Relaxed structures from a DFT study of the threading edge (a-type) dislocation in InN (P63mc)

They can include metastable forms and reference structures, such as a clean host or a free molecule. Learned potentials proposed many of the starting structures, and made any amorphous part.

A clean dipole's atoms and cell (170 In and 170 N atoms), relaxed in r2SCAN:
340
Lattice="30.0718 0 -0.0026 1.8422 30.7566 -0.0017 0 0 5.722" pbc="T T T"
In 26.698 21.823 0.024
In 23.789 21.861 0.009
In 27.175 24.946 0.019
In 23.242 24.974 0.018
In 25.21 27.945 -0.002
N 30.466 9.414 2.149
N 3.8 9.627 2.147
N 16.629 9.616 2.147
N 7.053 9.94 2.12
N 13.371 9.909 2.121
N 10.216 10.237 2.076
N 25.24 12.394 2.14
N 21.843 12.477 2.142
N 28.642 12.47 2.141
N 1.916 12.695 2.145
N 18.501 12.698 2.144
N 5.209 12.975 2.136
N 15.207 12.96 2.136
N 8.501 13.247 2.117
N 11.929 13.237 2.117
N 23.559 15.524 2.127
N 26.92 15.514 2.126
N 20.253 15.779 2.139
N 30.231 15.764 2.137
N 3.462 16.038 2.142
N 16.95 16.037 2.141
N 6.789 16.272 2.137
N 10.213 16.35 2.134
N 13.631 16.267 2.136
N 25.239 18.545 2.095
N 21.991 18.843 2.128
N 28.489 18.815 2.126
N 1.708 19.107 2.144
N 18.698 19.12 2.143
N 5.058 19.316 2.145
N 15.354 19.319 2.145
N 8.484 19.423 2.145
N 11.936 19.423 2.145
N 23.795 21.972 2.14
N 26.689 21.961 2.147
N 20.57 22.191 2.142
N 29.894 22.165 2.142
N 3.21 22.335 2.149
N 17.188 22.354 2.149
N 21.517 0.226 2.18
N 25.229 0.195 2.179
N 28.973 0.281 2.177
N 17.774 0.377 2.18
N 2.695 0.465 2.178
N 13.992 0.613 2.183
N 6.487 0.668 2.182
N 10.24 0.738 2.186
N 23.387 3.199 2.172
N 27.083 3.211 2.171
N 0.744 3.313 2.174
N 19.687 3.278 2.173
N 4.528 3.499 2.178
N 15.942 3.452 2.177
N 12.139 3.723 2.189
N 8.346 3.75 2.191
N 25.238 6.212 2.164
N 21.596 6.251 2.165
N 28.89 6.258 2.164
N 2.51 6.391 2.17
N 17.931 6.374 2.169
N 6.273 6.634 2.179
N 14.198 6.603 2.177
N 10.242 7.036 2.205
N 23.494 9.305 2.151
N 26.988 9.304 2.151
N 20.026 9.413 2.151
N 6.69 22.45 2.152
N 10.208 22.494 2.153
N 13.721 22.46 2.152
N 23.266 24.946 2.204
N 27.155 24.923 2.205
N 19.429 25.224 2.175
N 31.009 25.174 2.175
N 4.685 25.366 2.168
N 15.711 25.406 2.168
N 8.375 25.474 2.166
N 12.04 25.489 2.166
N 25.211 27.934 2.189
N 28.966 27.998 2.184
N 21.459 28.053 2.185
N 2.701 28.2 2.177
N 17.67 28.291 2.177
N 6.478 28.388 2.174
N 13.928 28.449 2.176
N 10.211 28.481 2.175
In 30.385 11.454 2.85
In 3.664 11.669 2.849
In 16.758 11.66 2.848
In 13.466 11.937 2.84
In 6.954 11.963 2.841
In 10.212 12.21 2.826
In 25.237 14.419 2.844
In 21.832 14.507 2.845
In 28.648 14.499 2.845
In 1.902 14.738 2.845
In 18.514 14.742 2.844
In 5.206 15.011 2.844
In 15.211 14.998 2.843
In 11.898 15.245 2.845
In 8.524 15.254 2.845
In 23.531 17.536 2.835
In 26.94 17.525 2.836
In 20.253 17.819 2.841
In 30.23 17.801 2.84
In 3.454 18.079 2.846
In 16.957 18.079 2.845
In 6.802 18.299 2.849
In 13.614 18.294 2.849
In 10.21 18.374 2.849
In 25.235 20.53 2.801
In 28.374 20.844 2.833
In 22.099 20.877 2.832
In 1.576 21.148 2.846
In 18.822 21.162 2.845
In 4.982 21.352 2.848
In 15.425 21.355 2.848
In 8.46 21.457 2.849
In 11.956 21.458 2.849
In 25.215 23.696 2.786
In 21.264 24.143 2.824
In 29.162 24.106 2.823
In 2.865 24.351 2.839
In 17.519 24.373 2.839
In 6.558 24.485 2.845
In 10.211 24.533 2.847
In 13.853 24.496 2.845
In 23.314 27.014 2.845
In 27.098 26.99 2.846
In 30.918 27.221 2.846
In 19.509 27.275 2.847
In 4.632 27.413 2.849
In 15.763 27.456 2.849
In 21.521 2.288 2.854
In 25.236 2.255 2.853
In 28.968 2.341 2.853
In 17.782 2.442 2.854
In 2.672 2.522 2.857
In 6.478 2.734 2.86
In 13.995 2.683 2.858
In 10.238 2.812 2.862
In 19.738 5.332 2.852
In 23.408 5.252 2.852
In 27.072 5.263 2.852
In 0.69 5.366 2.854
In 4.434 5.549 2.857
In 16.024 5.507 2.854
In 8.272 5.81 2.882
In 12.206 5.783 2.881
In 21.726 8.298 2.853
In 25.241 8.261 2.852
In 28.761 8.306 2.852
In 2.172 8.427 2.853
In 18.256 8.412 2.853
In 5.56 8.614 2.853
In 14.874 8.591 2.852
In 8.754 8.931 2.886
In 11.662 8.897 2.872
In 23.517 11.343 2.851
In 26.963 11.343 2.85
In 20.102 11.454 2.851
In 8.364 27.523 2.851
In 12.062 27.538 2.851
In 25.209 30.005 2.852
In 21.459 30.123 2.851
In 28.959 30.065 2.851
In 2.679 30.256 2.853
In 6.473 30.445 2.853
In 17.678 30.354 2.852
In 10.219 30.54 2.855
In 13.933 30.51 2.854
N 25.234 20.519 4.935
N 21.52 2.308 5.037
N 25.237 2.275 5.036
N 28.97 2.368 5.034
N 17.778 2.466 5.04
N 2.675 2.555 5.039
N 13.989 2.705 5.048
N 6.482 2.758 5.048
N 23.408 5.268 5.027
N 27.073 5.282 5.027
N 0.691 5.389 5.031
N 19.738 5.351 5.03
N 16.019 5.534 5.038
N 4.439 5.582 5.039
N 21.728 8.297 5.013
N 25.241 8.262 5.013
N 28.759 8.306 5.012
N 2.167 8.421 5.01
N 18.261 8.403 5.01
N 5.556 8.59 5.005
N 14.88 8.566 5.005
N 8.762 8.795 5.01
N 11.656 8.785 5.003
N 23.514 11.334 5.006
N 26.966 11.334 5.005
N 20.095 11.438 5.006
N 30.392 11.44 5.005
N 3.671 11.648 5.005
N 16.752 11.638 5.005
N 6.962 11.939 4.989
N 13.459 11.915 4.99
N 10.211 12.212 4.957
N 25.236 14.407 4.994
N 21.818 14.491 4.997
N 28.661 14.483 4.996
N 1.917 14.717 5.003
N 18.5 14.721 5.002
N 5.219 14.991 5
N 15.197 14.978 5
N 8.53 15.242 4.989
N 11.891 15.233 4.989
N 23.521 17.52 4.977
N 26.949 17.509 4.977
N 20.243 17.797 4.996
N 30.241 17.78 4.994
N 3.462 18.06 5.005
N 16.949 18.06 5.005
N 6.808 18.286 5.003
N 13.607 18.28 5.003
N 10.209 18.363 5.002
N 22.079 20.849 4.981
N 28.398 20.815 4.979
N 1.579 21.128 5.008
N 18.821 21.142 5.007
N 4.984 21.342 5.012
N 15.423 21.344 5.012
N 8.461 21.452 5.013
N 11.955 21.452 5.013
N 29.176 24.121 5.037
N 21.25 24.155 5.036
N 2.867 24.365 5.03
N 17.517 24.383 5.029
N 6.558 24.498 5.026
N 10.211 24.545 5.025
N 13.853 24.506 5.026
N 23.309 27.034 5.048
N 27.102 27.005 5.049
N 19.506 27.305 5.037
N 30.92 27.256 5.035
N 4.633 27.443 5.034
N 8.365 27.546 5.032
N 15.761 27.479 5.034
N 12.061 27.558 5.033
N 25.208 30.018 5.044
N 21.456 30.144 5.042
N 28.96 30.088 5.04
N 2.681 30.29 5.038
N 17.674 30.38 5.04
N 6.474 30.474 5.039
N 13.931 30.531 5.04
N 10.219 30.562 5.04
N 10.237 2.823 5.052
N 8.292 5.832 5.068
N 12.182 5.811 5.066
N 25.204 23.721 5.065
In 10.233 7.061 5.649
In 21.515 0.247 5.716
In 25.23 0.216 5.716
In 28.975 0.311 5.714
In 17.77 0.403 5.714
In 2.697 0.5 5.716
In 13.989 0.634 5.714
In 6.49 0.691 5.715
In 10.24 0.752 5.716
In 23.387 3.219 5.712
In 27.084 3.233 5.711
In 0.745 3.342 5.712
In 19.686 3.301 5.711
In 4.53 3.535 5.711
In 15.939 3.482 5.709
In 12.134 3.743 5.708
In 8.35 3.766 5.71
In 25.238 6.223 5.708
In 21.596 6.261 5.707
In 28.891 6.271 5.705
In 2.512 6.405 5.701
In 17.93 6.384 5.701
In 6.285 6.649 5.687
In 14.184 6.615 5.687
In 23.493 9.299 5.709
In 26.989 9.299 5.709
In 20.025 9.402 5.709
In 30.467 9.403 5.707
In 3.802 9.608 5.707
In 16.628 9.595 5.707
In 7.077 9.911 5.696
In 13.351 9.881 5.695
In 10.215 10.226 5.664
In 25.24 12.383 5.709
In 21.836 12.463 5.709
In 28.648 12.457 5.708
In 1.924 12.676 5.708
In 18.493 12.678 5.707
In 15.198 12.939 5.703
In 5.22 12.954 5.703
In 8.51 13.231 5.698
In 11.919 13.221 5.697
In 23.552 15.512 5.705
In 26.926 15.502 5.705
In 30.245 15.744 5.703
In 20.24 15.76 5.704
In 3.476 16.017 5.706
In 16.936 16.016 5.705
In 6.802 16.257 5.707
In 10.213 16.337 5.706
In 13.618 16.251 5.707
In 25.238 18.547 5.685
In 21.985 18.821 5.7
In 28.497 18.791 5.7
In 1.715 19.086 5.71
In 18.692 19.098 5.708
In 5.064 19.301 5.713
In 15.348 19.303 5.712
In 8.486 19.413 5.712
In 11.933 19.414 5.712
In 29.89 22.141 5.712
In 20.577 22.167 5.712
In 3.206 22.329 5.714
In 17.194 22.345 5.713
In 6.688 22.45 5.714
In 10.209 22.496 5.714
In 13.723 22.459 5.714
In 31.015 25.206 5.714
In 19.424 25.251 5.714
In 4.687 25.39 5.713
In 15.71 25.425 5.713
In 8.376 25.493 5.713
In 12.041 25.505 5.713
In 28.97 28.022 5.718
In 21.453 28.075 5.717
In 2.704 28.234 5.716
In 17.666 28.316 5.714
In 6.48 28.415 5.714
In 10.213 28.501 5.714
In 13.927 28.469 5.714

A clean dipole's atoms and cell (170 In and 170 N atoms), relaxed in r2SCAN:
340
Lattice="30.0714 0 -0.0029 1.8362 30.7565 -0.0009 0 0 5.722" pbc="T T T"
In 23.154 21.824 0.023
In 20.246 21.86 0.01
In 23.632 24.946 0.019
In 19.698 24.974 0.018
In 21.666 27.945 -0.001
N 26.925 9.414 2.149
N 13.089 9.615 2.147
N 30.331 9.627 2.145
N 3.512 9.94 2.12
N 9.831 9.909 2.121
N 6.676 10.237 2.076
N 21.699 12.394 2.14
N 18.301 12.477 2.142
N 25.1 12.47 2.141
N 14.96 12.698 2.144
N 28.446 12.696 2.142
N 1.668 12.975 2.136
N 11.666 12.96 2.136
N 4.96 13.247 2.118
N 8.388 13.237 2.118
N 20.017 15.524 2.127
N 23.378 15.514 2.127
N 16.711 15.779 2.139
N 26.689 15.765 2.137
N 13.408 16.037 2.142
N 29.991 16.038 2.14
N 3.247 16.272 2.137
N 6.671 16.35 2.135
N 10.09 16.266 2.137
N 21.696 18.545 2.095
N 18.449 18.843 2.128
N 24.946 18.816 2.126
N 15.155 19.119 2.143
N 28.237 19.107 2.142
N 1.515 19.316 2.146
N 11.812 19.319 2.145
N 4.941 19.423 2.146
N 8.393 19.423 2.146
N 20.251 21.971 2.141
N 23.146 21.961 2.147
N 17.027 22.191 2.143
N 26.351 22.166 2.142
N 29.739 22.335 2.147
N 13.645 22.354 2.149
N 17.979 0.226 2.18
N 21.691 0.195 2.179
N 25.435 0.282 2.177
N 14.235 0.377 2.18
N 29.228 0.466 2.175
N 10.454 0.613 2.183
N 2.949 0.668 2.182
N 6.701 0.738 2.186
N 19.848 3.199 2.171
N 23.544 3.211 2.171
N 16.148 3.278 2.173
N 27.276 3.313 2.171
N 0.989 3.5 2.178
N 12.403 3.452 2.177
N 8.6 3.723 2.189
N 4.807 3.751 2.191
N 21.698 6.212 2.164
N 18.056 6.25 2.165
N 25.35 6.258 2.164
N 14.392 6.374 2.169
N 29.042 6.391 2.167
N 2.733 6.634 2.179
N 10.658 6.602 2.177
N 6.702 7.036 2.206
N 19.953 9.305 2.151
N 23.448 9.304 2.151
N 16.486 9.413 2.151
N 3.147 22.45 2.153
N 6.665 22.494 2.154
N 10.178 22.46 2.153
N 19.723 24.946 2.204
N 23.612 24.924 2.205
N 15.886 25.223 2.176
N 27.466 25.174 2.175
N 12.167 25.406 2.169
N 31.214 25.366 2.166
N 4.832 25.474 2.167
N 8.497 25.489 2.167
N 21.668 27.934 2.189
N 25.422 27.998 2.184
N 17.915 28.052 2.185
N 29.229 28.2 2.174
N 14.127 28.291 2.178
N 2.934 28.388 2.175
N 10.385 28.449 2.176
N 6.668 28.481 2.175
In 26.844 11.455 2.85
In 13.217 11.66 2.848
In 30.194 11.669 2.846
In 9.925 11.937 2.84
In 3.413 11.963 2.842
In 6.671 12.21 2.827
In 21.695 14.419 2.845
In 18.29 14.507 2.845
In 25.106 14.499 2.845
In 14.972 14.742 2.844
In 28.432 14.738 2.843
In 1.664 15.011 2.845
In 11.669 14.998 2.844
In 8.356 15.245 2.845
In 4.982 15.254 2.846
In 19.988 17.536 2.835
In 23.398 17.525 2.836
In 16.71 17.819 2.841
In 26.687 17.802 2.84
In 13.415 18.079 2.846
In 29.983 18.079 2.844
In 3.26 18.299 2.85
In 10.072 18.294 2.849
In 6.667 18.374 2.85
In 21.692 20.53 2.801
In 24.83 20.844 2.833
In 18.556 20.877 2.833
In 28.105 21.148 2.844
In 15.279 21.162 2.845
In 1.439 21.352 2.848
In 11.881 21.355 2.848
In 4.917 21.457 2.849
In 8.413 21.458 2.849
In 21.673 23.696 2.786
In 17.721 24.143 2.825
In 25.619 24.106 2.824
In 13.976 24.373 2.839
In 29.393 24.351 2.837
In 3.015 24.485 2.845
In 6.667 24.533 2.848
In 10.31 24.496 2.846
In 19.771 27.014 2.845
In 23.554 26.99 2.846
In 27.374 27.221 2.847
In 15.965 27.275 2.847
In 31.16 27.414 2.847
In 12.219 27.456 2.85
In 17.982 2.288 2.853
In 21.697 2.255 2.853
In 25.429 2.342 2.852
In 14.243 2.441 2.854
In 29.205 2.522 2.854
In 2.939 2.734 2.86
In 10.456 2.683 2.858
In 6.699 2.811 2.862
In 16.199 5.332 2.852
In 19.868 5.251 2.852
In 23.533 5.263 2.851
In 27.222 5.366 2.851
In 0.894 5.549 2.857
In 12.485 5.506 2.854
In 4.733 5.81 2.882
In 8.667 5.783 2.881
In 18.186 8.298 2.853
In 21.7 8.261 2.852
In 25.22 8.306 2.852
In 14.715 8.412 2.853
In 28.703 8.427 2.851
In 2.02 8.614 2.854
In 11.333 8.59 2.852
In 5.214 8.931 2.887
In 8.122 8.897 2.873
In 19.976 11.343 2.851
In 23.422 11.343 2.85
In 16.561 11.454 2.851
In 4.821 27.523 2.851
In 8.518 27.537 2.852
In 21.664 30.005 2.853
In 17.915 30.122 2.851
In 25.414 30.065 2.851
In 29.207 30.256 2.851
In 2.929 30.445 2.854
In 14.134 30.354 2.852
In 6.674 30.54 2.855
In 10.389 30.51 2.855
N 21.691 20.519 4.935
N 17.981 2.308 5.037
N 21.697 2.275 5.036
N 25.431 2.368 5.034
N 14.239 2.466 5.039
N 29.207 2.556 5.036
N 10.45 2.704 5.048
N 2.943 2.758 5.048
N 19.868 5.268 5.027
N 23.533 5.282 5.026
N 16.198 5.351 5.03
N 27.223 5.39 5.028
N 12.479 5.534 5.038
N 0.899 5.582 5.039
N 18.188 8.297 5.013
N 21.7 8.263 5.013
N 25.218 8.306 5.012
N 14.721 8.403 5.01
N 28.698 8.421 5.008
N 2.016 8.59 5.006
N 11.339 8.566 5.005
N 5.221 8.795 5.01
N 8.115 8.785 5.004
N 19.973 11.333 5.006
N 23.425 11.334 5.005
N 16.554 11.438 5.006
N 26.851 11.44 5.005
N 13.211 11.638 5.005
N 30.201 11.649 5.003
N 3.421 11.94 4.99
N 9.917 11.914 4.991
N 6.67 12.212 4.958
N 21.694 14.407 4.994
N 18.276 14.49 4.997
N 25.119 14.484 4.996
N 14.958 14.72 5.003
N 28.446 14.717 5.001
N 1.677 14.991 5.001
N 11.655 14.978 5.001
N 4.988 15.242 4.99
N 8.349 15.233 4.99
N 19.978 17.52 4.977
N 23.407 17.509 4.977
N 16.7 17.797 4.997
N 26.698 17.78 4.995
N 13.407 18.059 5.005
N 29.991 18.06 5.003
N 3.266 18.286 5.004
N 10.065 18.28 5.004
N 6.667 18.363 5.003
N 18.536 20.849 4.981
N 24.855 20.816 4.979
N 15.278 21.142 5.008
N 28.107 21.128 5.006
N 1.441 21.342 5.013
N 11.88 21.344 5.012
N 4.918 21.452 5.013
N 8.412 21.452 5.013
N 25.632 24.121 5.037
N 17.707 24.155 5.037
N 13.974 24.383 5.029
N 29.395 24.365 5.028
N 3.015 24.498 5.027
N 6.668 24.545 5.026
N 10.31 24.506 5.026
N 19.765 27.034 5.048
N 23.558 27.005 5.049
N 15.962 27.305 5.037
N 27.376 27.256 5.036
N 31.16 27.443 5.031
N 4.822 27.546 5.033
N 12.217 27.479 5.034
N 8.518 27.558 5.033
N 21.664 30.018 5.044
N 17.911 30.144 5.042
N 25.416 30.088 5.04
N 29.209 30.29 5.035
N 14.13 30.38 5.04
N 2.93 30.474 5.039
N 10.386 30.531 5.041
N 6.675 30.562 5.041
N 6.698 2.823 5.052
N 4.753 5.832 5.069
N 8.642 5.811 5.067
N 21.662 23.72 5.065
In 6.692 7.061 5.649
In 17.977 0.247 5.716
In 21.691 0.216 5.716
In 25.436 0.311 5.713
In 14.232 0.403 5.714
In 29.23 0.5 5.713
In 10.45 0.634 5.714
In 2.951 0.691 5.715
In 6.701 0.752 5.716
In 19.848 3.219 5.712
In 23.545 3.234 5.711
In 16.147 3.301 5.711
In 27.277 3.343 5.709
In 0.991 3.535 5.711
In 12.4 3.482 5.709
In 8.595 3.743 5.708
In 4.811 3.766 5.71
In 21.698 6.223 5.708
In 18.056 6.261 5.707
In 25.351 6.271 5.705
In 14.39 6.384 5.701
In 29.044 6.405 5.698
In 2.746 6.649 5.687
In 10.644 6.614 5.687
In 19.953 9.299 5.709
In 23.449 9.299 5.709
In 16.484 9.402 5.709
In 26.927 9.404 5.707
In 13.087 9.595 5.707
In 30.333 9.608 5.705
In 3.536 9.911 5.697
In 9.811 9.881 5.695
In 6.674 10.226 5.665
In 21.699 12.383 5.709
In 18.295 12.463 5.709
In 25.107 12.457 5.709
In 14.952 12.678 5.707
In 28.454 12.677 5.705
In 11.656 12.938 5.703
In 1.679 12.954 5.704
In 4.968 13.231 5.699
In 8.378 13.221 5.698
In 20.01 15.512 5.705
In 23.384 15.502 5.705
In 26.702 15.745 5.704
In 16.697 15.759 5.704
In 13.394 16.015 5.705
In 30.006 16.018 5.704
In 3.26 16.257 5.708
In 6.671 16.337 5.707
In 10.076 16.25 5.707
In 21.695 18.547 5.686
In 18.442 18.82 5.7
In 24.954 18.792 5.7
In 15.149 19.098 5.708
In 28.244 19.086 5.707
In 1.522 19.301 5.713
In 11.805 19.303 5.712
In 4.944 19.413 5.713
In 8.39 19.414 5.713
In 26.347 22.142 5.712
In 17.033 22.167 5.712
In 13.651 22.345 5.713
In 29.734 22.329 5.712
In 3.145 22.45 5.714
In 6.666 22.496 5.714
In 10.18 22.459 5.714
In 27.471 25.207 5.715
In 15.881 25.251 5.715
In 12.167 25.425 5.713
In 31.215 25.39 5.711
In 4.833 25.493 5.714
In 8.497 25.505 5.714
In 25.426 28.022 5.718
In 17.909 28.074 5.718
In 29.232 28.234 5.714
In 14.122 28.316 5.714
In 2.937 28.415 5.715
In 6.669 28.501 5.715
In 10.383 28.469 5.714

A clean dipole's atoms and cell (170 In and 170 N atoms), relaxed in r2SCAN:
340
Lattice="30.2692 0 -0.0016 1.7027 30.7984 -0.0009 0 0 5.722" pbc="T T T"
In 1.392 1.887 0
In 16.689 1.914 0
In 5.224 2.135 0.001
In 12.887 2.157 0.002
In 9.063 2.383 0
In 6.98 5.223 0.003
In 11.136 5.257 0.007
In 13.664 8.18 0
In 7.515 8.74 0.033
In 25.858 26.316 0.003
In 21.932 26.614 0.006
In 29.801 26.646 0.005
In 3.346 26.892 0.001
In 18.147 26.855 0.001
In 14.435 27.033 -0.001
In 7.085 27.056 -0.001
In 10.765 27.1 -0.002
In 23.991 29.435 -0.002
In 20.182 29.664 0.002
In 31.562 29.669 0
In 5.119 29.906 0.001
In 16.388 29.902 0.001
In 8.907 30.102 -0.001
In 12.622 30.1 -0.001
In 10.598 8.77 0.059
N 7.545 8.714 2.061
N 10.516 8.734 2.089
N 29.345 10.909 2.148
N 2.46 11.145 2.145
N 5.676 11.6 2.12
N 12.437 11.65 2.126
N 9.056 11.868 2.095
N 24.168 13.918 2.138
N 27.58 13.94 2.136
N 20.798 14.113 2.146
N 30.933 14.189 2.139
N 17.465 14.377 2.15
N 3.928 14.585 2.136
N 14.171 14.661 2.141
N 7.307 14.844 2.128
N 10.79 14.865 2.131
N 25.862 16.942 2.112
N 22.521 17.145 2.131
N 29.195 17.196 2.126
N 19.219 17.479 2.148
N 2.196 17.614 2.141
N 15.887 17.717 2.149
N 5.576 17.858 2.142
N 9.037 17.947 2.144
N 12.502 17.898 2.147
N 24.259 20.102 2.082
N 27.444 20.127 2.074
N 21.024 20.567 2.144
N 30.669 20.649 2.136
N 3.802 20.883 2.15
N 23.146 23.572 2.136
N 28.571 23.614 2.125
N 24.156 1.628 2.183
N 20.458 1.691 2.185
N 27.865 1.669 2.184
N 1.392 1.846 2.185
N 16.69 1.88 2.186
N 5.223 2.091 2.19
N 12.888 2.119 2.191
N 9.062 2.365 2.204
N 22.336 4.682 2.176
N 25.985 4.662 2.175
N 29.664 4.73 2.177
N 18.674 4.784 2.179
N 3.146 4.898 2.185
N 14.949 4.964 2.187
N 6.989 5.181 2.199
N 11.126 5.221 2.204
N 24.164 7.73 2.163
N 27.711 7.749 2.162
N 20.627 7.809 2.165
N 0.978 7.871 2.163
N 17.115 7.971 2.167
N 4.462 8.094 2.162
N 13.643 8.177 2.169
N 25.898 10.818 2.15
N 22.443 10.867 2.153
N 19.03 11.044 2.155
N 15.664 11.271 2.152
N 17.653 20.782 2.154
N 14.24 20.941 2.156
N 7.269 21 2.154
N 10.764 21.018 2.155
N 1.843 23.848 2.16
N 19.62 23.785 2.162
N 16.1 23.946 2.165
N 5.401 23.998 2.164
N 12.548 24.047 2.166
N 8.977 24.066 2.165
N 25.857 26.278 2.216
N 21.936 26.575 2.194
N 29.795 26.601 2.192
N 18.15 26.826 2.181
N 3.344 26.856 2.18
N 7.082 27.033 2.178
N 14.438 27.014 2.179
N 10.765 27.083 2.178
N 23.994 29.407 2.194
N 27.724 29.406 2.193
N 20.185 29.627 2.187
N 31.56 29.625 2.186
N 5.116 29.866 2.184
N 16.391 29.868 2.185
N 8.902 30.078 2.188
N 12.626 30.078 2.188
In 6.383 7.199 2.826
In 11.73 7.246 2.836
In 4.25 10.152 2.829
In 13.892 10.237 2.836
In 7.471 10.643 2.803
In 10.661 10.669 2.813
In 25.882 12.853 2.849
In 29.331 12.946 2.846
In 19.047 13.093 2.85
In 2.433 13.195 2.839
In 15.713 13.329 2.843
In 5.702 13.613 2.837
In 12.414 13.663 2.842
In 9.054 13.849 2.837
In 24.139 15.937 2.843
In 27.601 15.959 2.84
In 20.768 16.151 2.846
In 30.965 16.228 2.839
In 17.468 16.433 2.845
In 3.966 16.622 2.843
In 14.138 16.695 2.849
In 7.331 16.861 2.848
In 10.757 16.882 2.85
In 25.862 18.929 2.828
In 22.495 19.162 2.841
In 29.225 19.214 2.836
In 19.256 19.537 2.846
In 2.184 19.661 2.844
In 22.298 0.689 2.861
In 26.014 0.688 2.86
In 18.533 0.888 2.863
In 29.801 0.884 2.862
In 3.358 1.121 2.864
In 14.738 1.126 2.864
In 7.194 1.353 2.86
In 10.929 1.354 2.86
In 24.156 3.69 2.859
In 27.835 3.733 2.859
In 20.485 3.756 2.86
In 1.305 3.898 2.863
In 16.773 3.935 2.863
In 5.119 4.144 2.868
In 12.989 4.176 2.868
In 9.062 4.474 2.866
In 22.374 6.739 2.858
In 25.944 6.717 2.857
In 18.823 6.842 2.859
In 29.517 6.785 2.856
In 2.808 6.941 2.855
In 15.293 7.011 2.856
In 24.158 9.777 2.855
In 27.65 9.796 2.854
In 0.846 9.92 2.851
In 20.685 9.859 2.856
In 17.267 10.026 2.854
In 22.429 12.904 2.851
In 15.897 19.76 2.851
In 5.568 19.891 2.851
In 12.482 19.931 2.853
In 9.022 19.978 2.853
In 24.323 22.019 2.917
In 27.406 22.05 2.895
In 21.256 22.61 2.859
In 30.466 22.688 2.856
In 17.807 22.823 2.853
In 3.666 22.918 2.853
In 7.206 23.039 2.853
In 14.298 22.982 2.853
In 10.758 23.058 2.854
In 23.784 25.533 2.867
In 27.94 25.566 2.863
In 19.967 25.805 2.856
In 1.508 25.864 2.856
In 5.257 26.038 2.854
In 16.247 25.988 2.854
In 8.936 26.111 2.855
In 12.585 26.093 2.855
In 25.857 28.406 2.86
In 22.033 28.633 2.861
In 29.696 28.655 2.86
In 3.259 28.902 2.86
In 18.231 28.875 2.86
In 7.053 29.09 2.858
In 10.764 29.14 2.858
In 14.465 29.072 2.858
N 7.475 10.663 4.935
N 10.661 10.688 4.944
N 24.404 22.056 4.947
N 27.375 22.075 4.922
N 22.294 0.711 5.05
N 26.018 0.712 5.049
N 18.529 0.921 5.046
N 29.804 0.924 5.045
N 3.36 1.165 5.049
N 14.735 1.162 5.05
N 24.155 3.707 5.039
N 20.482 3.775 5.04
N 27.838 3.756 5.039
N 1.307 3.934 5.042
N 16.77 3.963 5.043
N 22.372 6.743 5.027
N 25.943 6.724 5.026
N 18.82 6.843 5.027
N 29.519 6.792 5.024
N 2.807 6.942 5.021
N 15.3 7.005 5.024
N 6.349 7.176 4.987
N 11.774 7.218 4.999
N 20.679 9.849 5.017
N 24.155 9.772 5.016
N 27.65 9.79 5.014
N 0.848 9.907 5.011
N 17.266 10.007 5.015
N 4.25 10.141 4.999
N 13.896 10.222 5.006
N 25.882 12.843 5.004
N 22.417 12.891 5.007
N 29.343 12.932 5.002
N 19.032 13.072 5.01
N 2.454 13.176 5.002
N 15.7 13.31 5.01
N 5.724 13.594 4.988
N 12.398 13.645 4.993
N 9.057 13.847 4.974
N 24.129 15.925 4.991
N 27.612 15.946 4.989
N 20.748 16.129 5.002
N 30.991 16.205 4.996
N 17.454 16.413 5.011
N 3.986 16.601 5.001
N 14.121 16.677 5.007
N 7.339 16.85 4.998
N 10.751 16.872 5
N 25.863 18.921 4.956
N 22.482 19.14 4.985
N 29.243 19.19 4.981
N 19.255 19.518 5.012
N 2.19 19.645 5.007
N 15.889 19.746 5.016
N 5.574 19.881 5.011
N 12.476 19.922 5.014
N 9.021 19.972 5.012
N 21.277 22.612 5.028
N 30.458 22.696 5.023
N 17.804 22.819 5.027
N 3.673 22.919 5.024
N 7.209 23.041 5.024
N 14.293 22.98 5.026
N 10.756 23.06 5.025
N 19.971 25.825 5.047
N 1.505 25.892 5.046
N 16.247 26.005 5.04
N 5.256 26.06 5.039
N 8.935 26.128 5.036
N 12.584 26.107 5.037
N 29.697 28.699 5.049
N 3.259 28.944 5.045
N 18.23 28.91 5.046
N 7.055 29.12 5.046
N 14.462 29.098 5.046
N 10.764 29.162 5.044
N 7.196 1.384 5.056
N 10.926 1.383 5.056
N 5.124 4.189 5.055
N 12.984 4.214 5.057
N 9.063 4.512 5.079
N 23.794 25.569 5.064
N 27.931 25.609 5.058
N 25.858 28.425 5.063
N 22.032 28.67 5.051
In 24.156 1.65 5.72
In 20.455 1.718 5.72
In 27.867 1.7 5.718
In 22.334 4.697 5.716
In 25.984 4.678 5.716
In 18.673 4.801 5.716
In 29.663 4.752 5.714
In 3.143 4.926 5.718
In 14.953 4.985 5.718
In 24.162 7.732 5.715
In 20.622 7.808 5.714
In 27.713 7.751 5.713
In 0.984 7.871 5.714
In 17.112 7.967 5.715
In 4.454 8.102 5.718
In 25.898 10.812 5.713
In 22.437 10.858 5.714
In 29.351 10.899 5.711
In 19.022 11.029 5.712
In 2.466 11.129 5.704
In 15.663 11.253 5.708
In 5.694 11.576 5.697
In 12.425 11.628 5.704
In 9.057 11.861 5.69
In 24.162 13.907 5.71
In 27.588 13.929 5.708
In 20.781 14.095 5.709
In 30.953 14.168 5.703
In 17.451 14.356 5.706
In 3.955 14.562 5.701
In 14.151 14.638 5.707
In 7.319 14.83 5.702
In 10.78 14.852 5.705
In 25.865 16.941 5.697
In 22.505 17.127 5.702
In 29.217 17.176 5.698
In 19.206 17.46 5.704
In 2.217 17.595 5.7
In 15.872 17.696 5.711
In 5.588 17.844 5.708
In 9.037 17.937 5.71
In 12.49 17.885 5.713
In 24.258 20.12 5.672
In 27.448 20.146 5.664
In 21.027 20.553 5.696
In 30.669 20.638 5.69
In 17.652 20.764 5.714
In 3.804 20.87 5.712
In 14.234 20.931 5.717
In 7.27 20.994 5.715
In 10.761 21.013 5.716
In 23.189 23.543 5.695
In 28.537 23.591 5.686
In 1.843 23.849 5.716
In 19.626 23.778 5.716
In 16.097 23.948 5.719
In 5.403 24.005 5.718
In 8.976 24.072 5.719
In 12.545 24.051 5.719
In 27.726 29.437 5.719
